Relaxed structures from a DFT study of an O vacancy near the interface of amorphous Al2O3 on amorphous InGaZnO4

They can include metastable forms and reference structures, such as a clean host or a free molecule. Learned potentials proposed many of the starting structures, and made any amorphous part.

A periodic cell (Al104Ga40In40O315Zn40, charge +2), relaxed in HSE06:
539
Lattice="11 11 0 -11 11 0 0 0 25.6374" pbc="T T T"
O -3.4 9.431 0.244
O 0.238 9.874 0.216
Ga -2.716 3.736 0.298
O 7.576 9.447 0.253
Ga -2.716 14.688 0.281
O 0.264 20.884 0.266
In 2.595 3.921 0.489
Zn -4.148 11.182 0.546
Zn 6.899 11.239 0.48
In 2.589 14.907 0.52
Zn -7.395 11.48 0.649
Zn 3.59 11.551 0.57
O -5.286 7.161 0.655
O 5.656 7.224 0.721
O -1.987 16.265 1.004
O -2.07 5.315 1.081
In -0.091 6.093 1.07
In -7.414 7.487 1.061
O 1.345 7.693 1.149
In -1.585 9.016 1.104
Ga -5.325 16.314 1.052
Ga 5.689 16.279 1.102
O 1.387 18.657 1.121
In -1.597 20.03 1.104
In 3.5 7.484 1.153
O -5.102 14.21 1.192
O 5.877 14.224 1.175
In -0.018 17.073 1.151
O 3.833 5.373 1.34
O 3.831 16.372 1.303
O 3.361 9.77 1.435
O -7.634 9.719 1.539
O -1.922 2.656 1.589
Zn -0.011 2.865 1.639
O 3.059 13.141 1.636
O -7.909 13.175 1.589
O -1.975 13.632 1.625
Zn -0.06 13.813 1.603
O 0.404 11.889 1.692
O 0.438 0.942 1.752
Zn -9.499 9.583 1.823
Zn 1.498 9.683 1.771
O 5.674 11.353 2.016
O -5.36 11.265 2.099
O 0.879 4.502 2.203
O 0.899 15.362 2.217
O -1.203 7.438 2.532
Ga -5.148 13.006 2.532
Ga 5.867 13.072 2.547
O 8.916 10.43 2.639
O -1.338 18.431 2.552
O -2.122 10.385 2.676
Zn -2.564 16.7 2.804
O -4.629 5.514 2.901
O -4.625 16.621 2.88
Zn -2.543 5.73 2.964
O -6.644 7.69 3.087
In 4.555 9.957 3.131
Ga 10.482 11.232 3.128
Ga -0.586 11.264 3.079
O 4.167 7.845 3.239
In -6.561 9.86 3.361
Ga -8.101 12.908 3.372
Ga 2.928 12.869 3.427
Zn -2.169 2.746 3.498
O 0.539 9.704 3.512
Zn -2.183 13.793 3.542
O 0.488 20.624 3.511
O 1.131 17.587 3.717
O 7.166 12.862 3.83
Ga 1.445 4.84 3.93
O 1.396 6.762 3.918
Ga -0.053 7.899 3.901
O -3.857 12.866 3.86
O 4.647 13.539 3.893
O -6.346 13.563 3.858
Zn -5.936 15.565 3.93
Ga -0.176 18.858 3.94
Ga 1.356 15.718 3.991
O 6.272 9.433 4.135
O 3.06 11.124 4.096
O -8.002 11.23 4.07
Zn 5.026 15.601 4.054
In 6.052 7.396 4.236
O -1.867 15.553 4.223
O 1.684 2.878 4.293
O -1.773 4.438 4.268
In -4.928 7.33 4.282
O -4.786 9.415 4.345
Zn 2.953 18.01 4.271
In 7.718 10.871 4.422
O -0.905 12.473 4.386
O 1.732 13.794 4.419
O -0.942 1.386 4.475
O 3.287 4.981 4.546
In -3.298 10.862 4.485
O 3.207 16.047 4.581
Zn 3.148 6.969 4.708
O -3.068 6.848 4.992
Zn -9.267 10.045 4.999
Zn 1.586 10.321 5.002
O -7.939 8.697 5.186
O -3.315 17.95 5.396
Ga -5.254 13.224 5.469
Ga 5.715 13.227 5.525
O -4.838 15.082 5.55
Zn 0.038 2.774 5.551
O 6.167 15.032 5.572
O -0.335 7.982 5.667
Zn 0.101 13.56 5.718
O -0.332 18.927 5.729
O 0.796 4.701 5.76
In -2.813 4.935 5.947
O 4.701 7.059 5.873
O -2.015 10.11 5.947
O 8.917 10.079 5.927
O 0.776 15.647 5.851
In -2.743 16.023 5.986
O -5.864 6.716 6.099
O 6.651 11.77 6.069
O -4.261 11.853 6.143
In 2.74 3.719 6.194
In 2.754 14.748 6.29
Zn 0.238 6.354 6.548
O -6.841 13.094 6.523
In -2.266 8.123 6.585
O 4.128 13.029 6.583
Zn 0.356 17.347 6.666
O 1.234 10.387 6.845
O -10.002 10.559 6.75
In -2.202 19.165 6.78
In -7.021 8.166 6.959
O 1.438 2.334 7.12
O -1.288 2.486 7.119
In 9.989 11.387 7.103
Zn -8.225 11.716 7.082
O -1.184 13.193 7.242
O 1.509 13.288 7.228
O -1.599 6.207 7.331
Zn 2.82 11.646 7.275
Zn -5.376 15.834 7.282
O -6.751 10.244 7.38
Zn 5.6 16.263 7.401
O -1.516 17.168 7.413
In -0.943 11.053 7.45
O 1.736 7.182 7.611
O 4.429 9.937 7.648
O 1.826 18.471 7.608
In 5.019 7.859 7.698
O -3.559 4.418 7.818
O -3.953 8.689 7.781
In -4.583 10.715 7.818
O -3.472 15.273 7.805
O 3.831 4.274 7.876
In 6.422 10.837 7.877
O 3.943 15.316 7.895
Ga 0.932 20.077 7.869
O 7.026 8.702 8.012
Ga 1.19 8.877 8.046
O -0.632 8.918 8.514
O 8.423 11.341 8.546
Ga -6.668 13.559 8.521
Ga 4.375 13.606 8.528
O -0.799 19.833 8.49
In -2.897 13.402 8.55
In 8.066 13.562 8.565
In 0.235 3.013 8.707
O 5.644 6.086 8.746
O -2.637 11.207 8.701
O -4.959 12.842 8.693
O 6.075 12.897 8.663
In 0.287 13.887 8.828
Zn -2.406 5.525 9.008
Zn -2.357 16.424 9.014
O -6.779 8.187 9.078
O -7.689 12.047 9.071
Zn 1.829 6.14 9.206
O 3.418 12.015 9.164
O -0.069 0.974 9.271
O -5.122 5.994 9.296
Ga -7.115 10.067 9.269
O -9.027 9.646 9.361
O 2.159 9.596 9.423
O -0.062 11.837 9.428
Ga 4.011 10.038 9.546
O -1.498 3.828 9.635
In -4.677 8.031 9.626
O -1.491 14.739 9.647
Zn 2.282 18.432 9.572
O 4.681 8.252 9.799
O 1.567 4.128 9.876
O -5.339 10.309 9.912
Zn -9.358 11.473 9.997
O 1.649 14.848 10.029
Ga 4.672 5.341 10.133
Ga -1.023 7.962 10.1
O 5.874 10.535 10.055
Zn 1.684 11.325 10.083
Ga -0.971 18.913 10.113
O -2.706 7.101 10.197
In 6.759 8.545 10.153
O -2.664 18.034 10.235
O -6.576 14.471 10.29
O 0.26 6.703 10.389
O 4.499 14.349 10.372
Ga 4.714 16.207 10.443
O 0.486 17.902 10.44
In 9.382 11.271 10.504
O 3.113 6.296 10.631
Zn -4.969 12.291 10.577
In -1.661 11.198 10.663
Zn 6.032 12.48 10.661
O 7.963 12.831 10.699
O -3.056 12.756 10.753
O 3.206 17.321 10.826
Ga 2.766 3.201 11.105
Ga 2.845 13.963 11.194
O -1.405 20.339 11.279
O -1.214 9.325 11.374
O -8.969 12.578 11.507
Ga 4.205 7.645 11.639
O 2.062 12.378 11.61
In 1.222 16.299 11.642
In -1.797 3.122 11.709
O 5.468 6.02 11.723
In -1.831 14.09 11.72
In 1.113 5.447 11.826
O -7.565 9.327 11.799
O 3.464 9.544 11.816
Zn -3.476 6.392 12.011
Ga -6.758 7.465 12.006
O -5.066 8.389 12.027
Zn -3.506 17.355 12.048
O -5.571 5.869 12.075
O 5.985 8.546 12.157
Zn -5.924 10.281 12.344
O -5.799 12.199 12.268
O -0.024 14.67 12.321
O -0.872 1.03 12.372
O 0.015 3.679 12.369
O 5.2 12.301 12.372
O -2.846 4.679 12.505
O -2.859 15.664 12.479
O 2.766 4.301 12.555
Zn 5.058 10.403 12.571
O -0.928 12.015 12.569
O 2.837 15.164 12.557
Ga 0.9 1.305 12.913
Ga 0.894 12.244 12.994
Ga -1.201 19.945 13.112
Ga -1.175 8.916 13.2
Zn 4.399 5.025 13.255
O 3.363 7.4 13.31
O -2.68 7.784 13.295
Ga -8.691 9.124 13.276
Ga 2.329 9.115 13.257
O -2.677 18.778 13.289
O 0.578 8.264 13.441
O 0.543 19.311 13.406
Zn 4.346 15.826 13.483
O 3.239 18.371 13.513
O 0.379 5.668 13.748
Ga -5.079 13.07 13.671
O 0.579 16.634 13.65
Ga -4.301 8.446 13.846
O 1.529 10.741 13.843
O -9.443 10.799 13.781
Ga 6.008 13.044 13.791
O -3.213 13.221 13.81
O 7.867 13.208 13.801
Ga 6.739 8.499 13.906
O -5.136 14.891 13.898
Al -3.242 4.122 14.129
O -4.73 10.203 14.079
O 5.921 14.848 14.085
Al 0.066 15.015 14.122
Al -3.265 15.091 14.093
Al 0.019 4 14.192
O 6.321 10.263 14.182
O 0.86 13.426 14.346
O 0.686 2.327 14.395
O 9.515 10.028 14.571
Al 0.643 18.017 14.646
Al 0.595 7.04 14.742
O -1.464 9.984 14.665
In -1.725 12.089 14.813
O -1.608 3.823 14.946
In 9.337 12.131 14.863
O -1.581 14.846 14.865
O 3.137 9.237 15.028
O -3.54 5.636 15.094
O -7.93 9.262 15.077
O -3.558 16.611 15.052
O 4.138 5.705 15.246
Al 3.679 7.517 15.212
Al -7.381 7.535 15.329
O -5.292 7.628 15.257
O 5.718 7.627 15.25
O 4.114 16.713 15.341
O -5.682 12.487 15.357
O 5.38 12.493 15.471
Al -9.097 10.487 15.551
Al 1.964 10.45 15.578
O -0.805 18.3 15.604
O 2.027 6.782 15.655
O -0.802 7.302 15.75
Al -4.833 10.959 15.674
O 1.962 17.792 15.747
O 3.051 3.387 15.773
Al 6.23 10.976 15.79
O 3.068 14.407 15.801
Al -5.195 16.717 15.825
Al -5.19 5.734 15.853
O 0.705 4.264 15.99
Al 2.48 5.053 16.029
O 0.68 15.266 16.014
Al -2.358 17.523 16.039
Al 1.375 2.52 16.096
Al -2.39 6.552 16.128
Al 1.395 13.516 16.071
Al 2.446 16.06 16.072
Al -1.192 20.037 16.07
Al -1.173 9.042 16.218
O -3.2 11.353 16.233
O 8.149 8.282 16.315
O 0.531 9.673 16.332
O 7.886 11.338 16.298
O -8.783 12.003 16.29
O 2.246 11.998 16.282
O 0.457 20.725 16.332
O -2.858 8.31 16.361
Al -6.425 13.773 16.394
Al 4.59 13.806 16.442
O -0.51 12.89 16.479
O -0.517 1.899 16.575
Al -1.27 3.573 16.75
Al -1.224 14.587 16.678
O -5.275 15.122 16.742
O -5.495 9.785 16.798
O 5.537 9.756 16.827
O 5.713 15.159 16.818
Al 6.492 8.215 16.96
Al -4.519 8.254 16.955
O -2.09 5.175 17.243
O -2.077 16.18 17.189
O -7.061 7.692 17.286
O 3.958 7.669 17.274
O -2.952 13.855 17.255
O 8.029 13.854 17.311
O -4.343 6.424 17.391
O -4.361 17.391 17.375
Al -3.746 15.38 17.617
Al -3.759 4.385 17.667
O -8.278 10.199 17.719
O 2.761 10.191 17.693
O 2.5 5.23 17.805
Al -3.128 12.195 17.784
Al 7.896 12.193 17.845
O 2.499 16.223 17.84
Al -6.831 9.336 17.853
Al 4.192 9.302 17.857
O -6.725 12.957 17.91
O 4.271 12.978 17.944
O 1.533 2.605 18.043
Al 1.035 9.612 18.033
O 1.523 13.593 18.027
Al 0.983 20.622 18.045
Al -8.378 12.065 18.136
Al 2.633 12.07 18.125
Al 2.73 6.888 18.311
Al 2.703 17.895 18.317
O -0.851 9.124 18.403
O -0.675 3.551 18.518
O 1.367 7.974 18.529
O -0.682 14.541 18.485
O 1.35 18.98 18.526
O -0.836 20.128 18.502
Al 1.156 4.327 18.642
O -4.537 11.569 18.644
O 6.457 11.552 18.64
Al -0.126 12.806 18.62
Al 1.143 15.319 18.642
Al -0.124 1.812 18.65
O -4.292 8.525 18.727
O 6.723 8.496 18.727
O -1.692 11.836 18.738
O -10.155 11.225 18.826
O 0.858 11.213 18.797
O 9.307 11.861 18.824
O 0.12 5.776 18.869
O 0.116 16.772 18.88
Al -1.547 5.095 19.212
Al -3.805 6.823 19.179
Al -0.298 7.464 19.236
Al -1.546 16.081 19.202
Al -3.801 17.793 19.169
O -2.057 6.888 19.317
O -3.546 15.784 19.33
O -2.06 17.864 19.313
Al -0.31 18.468 19.252
O -3.545 4.804 19.366
Al -5.903 12.546 19.459
Al 5.101 12.543 19.474
O -6.469 9.376 19.635
O 4.542 9.356 19.64
Al -1.529 10.307 19.596
Al 9.479 10.313 19.649
Al -4.641 10.003 19.794
Al 6.364 9.981 19.799
O 3.446 6.752 19.926
O -7.672 11.923 19.875
O 3.315 11.908 19.873
O 3.435 17.762 19.926
O 1.884 4.255 20.332
O 1.867 15.25 20.333
O 0.459 1.931 20.442
O -5.067 6.427 20.372
O 5.941 6.412 20.373
O 0.445 12.921 20.416
O -5.033 13.842 20.432
O 5.988 13.835 20.432
O -3.006 10.172 20.47
O 7.987 10.161 20.489
Al -6.18 7.794 20.738
Al -10.044 11.21 20.718
Al 0.969 11.199 20.681
Al 4.83 7.781 20.752
O -8.944 9.774 20.845
O 2.068 9.755 20.827
Al -4.859 15.649 20.8
Al 6.138 15.655 20.804
O -1.23 4.741 20.929
Al -7.269 10.505 20.92
Al 3.738 10.498 20.912
O -5.439 11.395 20.872
O 5.557 11.387 20.871
O -1.24 15.736 20.928
O 0.111 7.5 20.964
O -0.551 10.336 21.019
Al 2.929 16.496 21.042
O 0.101 18.504 20.98
Al 2.94 5.497 21.051
O -0.567 21.371 21.084
Al 1.308 3.011 21.471
O -4.827 8.832 21.453
O 6.176 8.816 21.465
Al 1.28 14.006 21.461
O 4.362 4.605 21.646
O 4.353 15.597 21.629
Al 0.044 5.806 21.789
Al 1.661 8.176 21.76
Al -4.413 12.703 21.79
Al 6.599 12.702 21.806
Al 0.034 16.811 21.796
Al 1.651 19.185 21.769
O -7.407 8.229 22.011
O 3.596 8.198 22.027
O 1.798 6.282 22.139
Al -3.405 9.632 22.102
Al 7.594 9.625 22.123
O 1.797 17.286 22.139
O -2.742 13.354 22.207
O 8.274 13.362 22.237
O -3.807 4.875 22.297
O -3.812 15.87 22.304
Al -2.118 4.222 22.384
Al -2.123 15.207 22.381
O -10.01 11.479 22.529
O 0.978 11.466 22.488
O -8.312 13.468 22.516
O 2.673 13.463 22.491
O 0.418 3.969 22.622
O 0.406 14.97 22.623
O -7.151 10.932 22.721
O 3.835 10.922 22.707
Al -0.401 10.223 22.822
O -1.949 9.068 22.949
Al -6.862 14.391 22.917
Al 4.119 14.39 22.908
Al -0.399 21.241 22.874
O 9.045 9.074 22.991
O -3.999 11.118 22.979
O 6.98 11.113 22.975
O -1.221 5.951 23.066
O -5.382 13.448 23.1
O 5.619 13.477 23.085
O -1.229 16.958 23.079
O 0.756 8.851 23.26
Al -8.539 11.85 23.305
Al 2.445 11.848 23.268
O 0.752 19.857 23.28
O -5.971 6.448 23.616
Al -6.864 7.906 23.635
Al 5.33 10.803 23.649
Al -4.427 5.753 23.712
O 5.035 6.442 23.668
Al -1.734 7.466 23.74
Al 4.118 7.887 23.665
Al -5.654 10.812 23.66
Al -4.414 16.759 23.719
Al -2.315 12.702 23.814
Al 8.728 12.74 23.848
Al -1.735 18.467 23.782
O -1.025 11.503 24.128
O -1.677 3.545 24.202
O -3.421 7.155 24.185
O -5.634 9.126 24.245
O 5.34 9.125 24.248
O 9.996 11.523 24.182
O -1.703 14.525 24.175
O -3.43 18.162 24.23
Al 0.115 3.879 24.316
Al 0.088 14.888 24.319
O -6.926 14.494 24.686
O 4.043 14.471 24.68
O 2.795 7.983 24.788
O 2.817 19.027 24.763
O 2.118 11.508 24.921
Al 1.026 8.373 25.001
O -8.848 11.498 24.961
Al -5.285 13.647 24.998
Al 5.721 13.679 24.973
Al 1.031 19.378 25.015
O -4.323 4.585 25.08
O -5.818 11.821 25.115
O 5.177 11.846 25.074
O -3.503 12.943 25.138
O 7.504 12.957 25.137
O -4.319 15.614 25.112
O 1.015 5.083 25.21
O -0.747 7.637 25.21
Al -4.444 8.199 25.193
Al 6.523 8.214 25.217
O 1.01 16.06 25.236
O -0.74 18.648 25.244
O 0.578 2.537 25.35
O 0.518 13.516 25.323
Al 0.412 11.698 25.447
Al 0.454 0.709 25.515
